Relaxed structures: Im-3m W(100) on Pa-3 PdAs2(100)

4 cells of W(100) on 1 of PdAs2(100), with [010] along [010]; the film is strained by −4.9% and −4.9% in the plane and +3.9% along its normal. The learned potential PET-MAD placed the film on the substrate, for up to three pairs of terminations. DFT then relaxed up to 6 Å on each side of the interface, with the rest of the substrate held and the rest of the film rigid, and the same atoms of each slab alone.

The interface (As16Pd8W32), relaxed in r2SCAN+rVV10:
56
Lattice="6.01 0 0 0 6.01 0 0 0 38.4" pbc="T T F"
As 5.234 0.868 7.466
As 3.777 3.872 7.464
Pd 3.049 0.061 8.218
Pd 5.965 3.07 8.216
As 2.318 2.389 8.691
As 0.685 5.396 8.691
As 5.302 2.295 10.448
As 3.713 5.301 10.451
Pd 2.995 2.997 11.12
Pd 0.011 6.003 11.122
As 2.297 0.705 11.804
As 0.71 3.709 11.802
As 5.364 0.673 13.44
As 3.675 3.675 13.435
Pd 0.001 3.001 14.089
Pd 3.028 6.009 14.082
As 2.285 2.287 14.877
As 0.752 5.291 14.874
As 5.202 2.122 16.317
As 3.863 5.124 16.28
Pd 0.046 5.983 17.247
Pd 3.007 2.995 17.252
As 2.874 0.4 18.007
As 0.269 3.414 17.978
W 4.633 1.806 19.352
W 4.507 4.788 19.379
W 1.523 1.845 19.565
W 1.599 4.85 19.57
W 0.048 0.318 21.111
W 3.073 3.321 21.117
W 3.081 0.333 21.172
W 0.043 3.338 21.176
W 1.563 1.831 22.787
W 4.57 1.83 22.781
W 1.561 4.837 22.788
W 4.564 4.835 22.783
W 0.06 0.328 24.425
W 3.064 0.328 24.437
W 0.061 3.333 24.437
W 3.066 3.333 24.426
W 1.563 1.831 26.087
W 4.568 1.831 26.087
W 1.563 4.836 26.087
W 4.568 4.836 26.087
W 0.061 0.328 27.719
W 3.066 0.328 27.719
W 0.061 3.333 27.719
W 3.066 3.333 27.719
W 1.567 1.832 29.383
W 4.572 1.832 29.383
W 1.567 4.837 29.383
W 4.572 4.837 29.383
W 0.068 0.328 30.931
W 3.073 0.328 30.931
W 0.068 3.333 30.931
W 3.073 3.333 30.931

The strained slab of Im-3m W(100) alone (W32), relaxed in r2SCAN+rVV10:
32
Lattice="6.01 0 0 0 6.01 0 0 0 25.6" pbc="T T F"
W 1.446 1.753 7.084
W 4.756 2.062 7.084
W 4.452 4.759 7.083
W 1.753 5.065 7.084
W 0.076 0.385 8.688
W 3.122 0.426 8.688
W 0.117 3.43 8.688
W 3.081 3.39 8.688
W 1.593 1.901 10.338
W 4.61 1.913 10.338
W 1.605 4.918 10.338
W 4.598 4.906 10.338
W 0.096 0.405 11.991
W 3.102 0.406 11.99
W 0.097 3.41 11.99
W 3.101 3.409 11.99
W 1.599 1.907 13.646
W 4.604 1.907 13.646
W 1.599 4.912 13.646
W 4.604 4.912 13.646
W 0.097 0.405 15.278
W 3.102 0.405 15.278
W 0.097 3.41 15.278
W 3.102 3.41 15.278
W 1.603 1.908 16.942
W 4.608 1.908 16.942
W 1.603 4.913 16.942
W 4.608 4.913 16.942
W 0.104 0.404 18.49
W 3.11 0.404 18.49
W 0.104 3.409 18.49
W 3.11 3.409 18.49
